Relaxed structures from a DFT study of gaseous TiO(OH); name: hydroxooxotitanium

They can include metastable forms and fragments. An ion may have rearranged or come apart. Learned potentials proposed many of the starting structures.

The neutral form of TiO(OH) (1 H, 2 O and 1 Ti atoms, doublet), relaxed in ωB97X-D3(BJ):
4
pbc="F F F"
Ti -0.35 -0.23 -0.842
O -0.687 1.109 -1.704
O 0.346 -0.606 0.861
H 0.691 -0.273 1.686

The cation of TiO(OH) (1 H, 2 O and 1 Ti atoms, charge +1, singlet), relaxed in ωB97X-D3(BJ):
4
pbc="F F F"
Ti -0.542 -0.248 -0.873
O -0.322 1.268 -1.126
O 0.184 -0.717 0.639
H 0.68 -0.303 1.359

The anion of TiO(OH) (1 H, 2 O and 1 Ti atoms, charge -1, triplet), relaxed in ωB97X-D3(BJ):
4
pbc="F F F"
Ti -0.362 -0.37 -0.876
O -0.654 1.121 -1.551
O 0.371 -0.691 0.882
H 0.646 -0.06 1.546
